Relaxed structures: In0.875Ga0.125P/In0.8125Al0.1875As0.9375P0.0625 on InP(001)

Each layer is strained to the substrate's lattice, and an alloy is one quasirandom cell.

A superlattice of the two layers (Al4As23Ga3In41P25), relaxed in r2SCAN:
96
Lattice="8.3226 0 0 0 8.3226 0 0 0 35.6155" pbc="T T T"
In 0.005 0.005 0.688
In 4.152 0.005 0.723
In 0.004 4.155 0.74
Ga 4.155 4.156 0.761
P 2.177 4.148 2.12
P 6.144 4.155 2.099
P 2.07 0.015 2.18
P 6.249 0.005 2.155
In 6.226 2.093 3.606
In 2.094 6.229 3.599
In 6.226 6.229 3.588
In 2.096 2.095 3.654
P 8.317 6.233 5.043
P 4.185 2.078 5.119
P 8.299 2.088 5.093
P 4.165 6.245 5.067
In 4.186 4.185 6.549
In 8.297 4.184 6.543
In 4.184 8.299 6.555
In 8.296 8.298 6.55
P 2.088 0 7.984
P 2.078 4.163 7.96
P 6.244 4.265 8.054
P 6.229 8.218 8.077
In 2.101 2.095 9.428
In 6.228 2.093 9.426
In 2.096 6.229 9.427
Ga 6.229 6.226 9.427
P 0.001 2.065 10.849
P 4.264 6.151 10.824
P 8.22 6.255 10.756
P 4.167 2.177 10.917
Ga 4.19 4.185 12.218
In 8.304 4.185 12.231
In 4.186 8.302 12.247
In 8.298 8.297 12.287
P 2.191 4.191 13.551
P 6.139 4.167 13.603
P 2.101 8.304 13.702
P 6.222 8.32 13.758
In 2.122 2.134 15.078
In 6.205 2.133 15.137
In 2.123 6.196 15.125
In 6.204 6.192 15.148
P 0.018 2.114 16.528
P 0.009 6.212 16.549
P 4.146 2.196 16.642
P 4.155 6.13 16.664
In 0.009 0.007 17.975
In 4.157 0.007 17.985
In 0.015 4.157 18.049
Al 4.152 4.158 18.002
As 2.09 0.002 19.548
As 6.237 0.004 19.533
As 2.208 4.159 19.5
As 6.122 4.157 19.463
In 2.149 2.087 21.099
In 6.181 2.1 21.074
In 2.149 6.235 21.095
In 6.181 6.223 21.066
As 8.316 2.079 22.556
As 8.315 6.243 22.552
As 4.177 2.07 22.77
As 4.178 6.252 22.766
In 0.001 4.162 24.095
Al 4.168 4.161 24.095
Al 4.21 8.321 24.14
In 8.278 8.321 24.13
P 6.127 -0.001 25.545
As 2.186 4.161 25.53
As 6.142 4.161 25.532
As 2.191 8.322 25.541
In 6.181 2.048 27.071
In 2.135 2.087 27.112
In 2.135 6.235 27.112
In 6.181 6.273 27.07
As 8.308 2.054 28.586
As 8.308 6.267 28.585
As 4.172 2.167 28.744
As 4.172 6.155 28.743
In 8.306 4.161 30.126
Al 4.17 4.161 30.17
In 4.161 8.321 30.206
In 8.319 8.321 30.201
As 2.169 4.162 31.59
As 6.145 4.163 31.618
As 2.087 8.321 31.768
As 6.231 8.32 31.775
In 2.12 2.138 33.253
In 6.2 2.132 33.267
In 2.119 6.183 33.258
In 6.2 6.189 33.276
As 0.003 2.107 34.763
As 0.005 6.215 34.775
As 4.155 2.194 34.894
As 4.152 6.129 34.905
